Relaxed surfaces of TaSi2 (P6422)

Miller indices refer to the conventional cell with roughly a = 4.8 Å, c = 6.6 Å. A slab's termination, or an adsorbate's site, needn't be the most stable one. Unless it was free, the lattice is the bulk crystal's, which may come from another functional.

A (10-11) slab with H added as an adsorbate (HSi36Ta18), relaxed in r2SCAN with the first 38 atoms held:
55
Lattice="2.3897 7.7527 0 -9.559 0 0 0 0 25.4585" pbc="T T F"
Si -6.028 2.446 6.372
Si -1.249 2.446 6.372
Si -7.174 0.259 6.89
Si -2.395 0.259 6.89
Ta -8.444 2.599 7.443
Ta -3.665 2.599 7.443
Si -3.487 5.167 7.42
Si 1.292 5.167 7.42
Ta -7.165 7.425 7.991
Ta -2.386 7.425 7.991
Ta -5.934 4.404 8.56
Ta -1.155 4.404 8.56
Si -6.069 1.812 8.679
Si -1.289 1.812 8.679
Si -4.783 6.663 9.015
Si -0.004 6.663 9.015
Si -8.302 1.141 9.69
Si -3.523 1.141 9.69
Si -8.292 3.7 9.757
Si -3.513 3.7 9.757
Si -7.151 5.872 10.335
Si -2.372 5.872 10.335
Ta -5.98 0.361 10.883
Ta -1.2 0.361 10.883
Si -6.023 2.998 10.889
Si -1.243 2.998 10.889
Ta -4.769 5.181 11.479
Ta 0.01 5.181 11.479
Ta -8.37 2.247 12.076
Ta -3.59 2.247 12.076
Si -6.023 7.363 12.07
Si -1.243 7.363 12.07
Si -7.151 4.489 12.623
Si -2.372 4.489 12.623
Si -3.513 6.661 13.201
Si 1.267 6.661 13.201
Si -5.912 1.467 13.269
Si -1.133 1.467 13.269
Si -4.781 3.703 13.917
Si 0.006 3.682 13.95
Si -8.45 0.805 14.286
Si -3.643 0.766 14.276
Ta -1.144 5.933 14.377
Ta -5.934 5.964 14.392
Ta -2.393 2.941 14.979
Ta -7.14 2.962 15.013
Ta -6.019 0.008 15.504
Ta -1.263 0.007 15.517
Si -3.479 5.198 15.532
Si 1.271 5.21 15.519
Si -4.784 2.317 16.039
Si -0.018 2.358 16.098
H -5.977 3.409 16.529
Si -3.632 0.103 16.59
Si -8.387 0.21 16.591

A (10-11) slab with H added as an adsorbate (HSi36Ta18), relaxed in r2SCAN with the first 38 atoms held:
55
Lattice="2.3897 7.7527 0 -9.559 0 0 0 0 25.4585" pbc="T T F"
Si -6.028 2.446 6.372
Si -1.249 2.446 6.372
Si -7.174 0.259 6.89
Si -2.395 0.259 6.89
Ta -8.444 2.599 7.443
Ta -3.665 2.599 7.443
Si -3.487 5.167 7.42
Si 1.292 5.167 7.42
Ta -7.165 7.425 7.991
Ta -2.386 7.425 7.991
Ta -5.934 4.404 8.56
Ta -1.155 4.404 8.56
Si -6.069 1.812 8.679
Si -1.289 1.812 8.679
Si -4.783 6.663 9.015
Si -0.004 6.663 9.015
Si -8.302 1.141 9.69
Si -3.523 1.141 9.69
Si -8.292 3.7 9.757
Si -3.513 3.7 9.757
Si -7.151 5.872 10.335
Si -2.372 5.872 10.335
Ta -5.98 0.361 10.883
Ta -1.2 0.361 10.883
Si -6.023 2.998 10.889
Si -1.243 2.998 10.889
Ta -4.769 5.181 11.479
Ta 0.01 5.181 11.479
Ta -8.37 2.247 12.076
Ta -3.59 2.247 12.076
Si -6.023 7.363 12.07
Si -1.243 7.363 12.07
Si -7.151 4.489 12.623
Si -2.372 4.489 12.623
Si -3.513 6.661 13.201
Si 1.267 6.661 13.201
Si -5.912 1.467 13.269
Si -1.133 1.467 13.269
Si -4.784 3.703 13.937
Si 0.005 3.688 13.992
Si -8.422 0.784 14.262
Si -3.67 0.781 14.281
Ta -1.145 5.94 14.397
Ta -5.929 5.956 14.397
Ta -2.4 2.933 14.937
Ta -7.135 2.927 14.958
Ta -6.046 0.018 15.516
Si -3.482 5.192 15.528
Si 1.318 5.183 15.529
Ta 1.113 7.745 15.505
Si -4.783 2.361 16.056
Si -0.072 2.327 16.15
Si -8.434 0.105 16.56
Si -3.635 0.153 16.588
H 0.121 2.894 17.523
